Relaxed structures: P21/m ZrSe3(001) on Fm-3m CeO2(110)

1 cell of ZrSe3(001) on 1 of CeO2(110), with [010] along [1-10]; the film is strained by +1.9% and +0.1% in the plane and −0.3% along its normal. The learned potential PET-MAD placed the film on the substrate, for up to three pairs of terminations. DFT then relaxed up to 6 Å on each side of the interface, with the rest of the substrate held and the rest of the film rigid, and the same atoms of each slab alone.

The interface (10 Ce, 20 O, 18 Se and 6 Zr atoms), relaxed in r2SCAN+rVV10:
54
Lattice="3.8341 0 0 0 5.4222 0 0 0 60.48" pbc="T T F"
O 0 1.415 7.728
O 3.826 3.987 7.732
Ce 1.918 2.706 7.856
Ce 0.001 5.419 9.492
O 1.92 1.36 9.603
O 1.917 4.057 9.603
O 0.001 1.354 11.519
O 3.833 4.06 11.518
Ce 1.918 2.711 11.563
Ce 0 0 13.428
O 1.917 1.355 13.428
O 1.917 4.067 13.428
O 0 1.355 15.345
Ce 1.917 2.711 15.345
O 0 4.067 15.345
Ce 0 0 17.262
O 1.917 1.355 17.262
O 1.917 4.067 17.262
O 0 1.355 19.179
Ce 1.917 2.711 19.179
O 0 4.067 19.179
Ce 3.834 0.002 21.061
O 1.917 1.356 21.093
O 1.917 4.069 21.094
O 0 1.355 23.005
O 0 4.075 23.006
Ce 1.917 2.714 23.093
Ce 0 0.004 24.762
O 1.917 1.294 24.894
O 1.916 4.134 24.895
Se 3.826 1.597 27.807
Se 3.826 3.938 27.819
Zr 1.909 2.762 29.418
Se 1.909 0.054 30.391
Se 3.826 2.763 31.388
Zr 3.826 0.054 32.358
Se 1.896 1.209 33.995
Se 1.92 4.307 33.965
Se 3.829 2.841 37.205
Se 3.821 5.167 37.24
Zr 1.908 3.995 38.845
Se 1.909 1.287 39.82
Se 3.825 3.998 40.815
Zr 3.826 1.289 41.791
Se 1.92 0.119 43.399
Se 1.896 2.444 43.428
Se 3.829 4.076 46.638
Se 3.821 0.98 46.673
Zr 1.908 5.23 48.278
Se 1.908 2.521 49.265
Se 3.826 5.234 50.239
Zr 3.823 2.525 51.231
Se 1.917 1.352 52.844
Se 1.895 3.692 52.845

The strained slab of P21/m ZrSe3(001) alone (18 Se and 6 Zr atoms), relaxed in r2SCAN+rVV10:
24
Lattice="3.8341 0 0 0 5.4222 0 0 0 38.4" pbc="T T F"
Se 3.827 1.6 6.68
Se 3.819 3.948 6.685
Zr 1.906 2.772 8.297
Se 1.906 0.062 9.275
Se 3.823 2.771 10.267
Zr 3.824 0.06 11.242
Se 1.918 4.313 12.85
Se 1.894 1.215 12.879
Se 3.827 2.847 16.089
Se 3.819 5.174 16.125
Zr 1.906 4.002 17.729
Se 1.906 1.293 18.705
Se 3.823 4.004 19.7
Zr 3.824 1.295 20.675
Se 1.918 0.126 22.283
Se 1.894 2.45 22.313
Se 3.827 4.082 25.523
Se 3.819 0.986 25.558
Zr 1.906 5.237 27.163
Se 1.906 2.527 28.149
Se 3.824 5.24 29.124
Zr 3.821 2.531 30.115
Se 1.914 1.359 31.728
Se 1.893 3.698 31.729
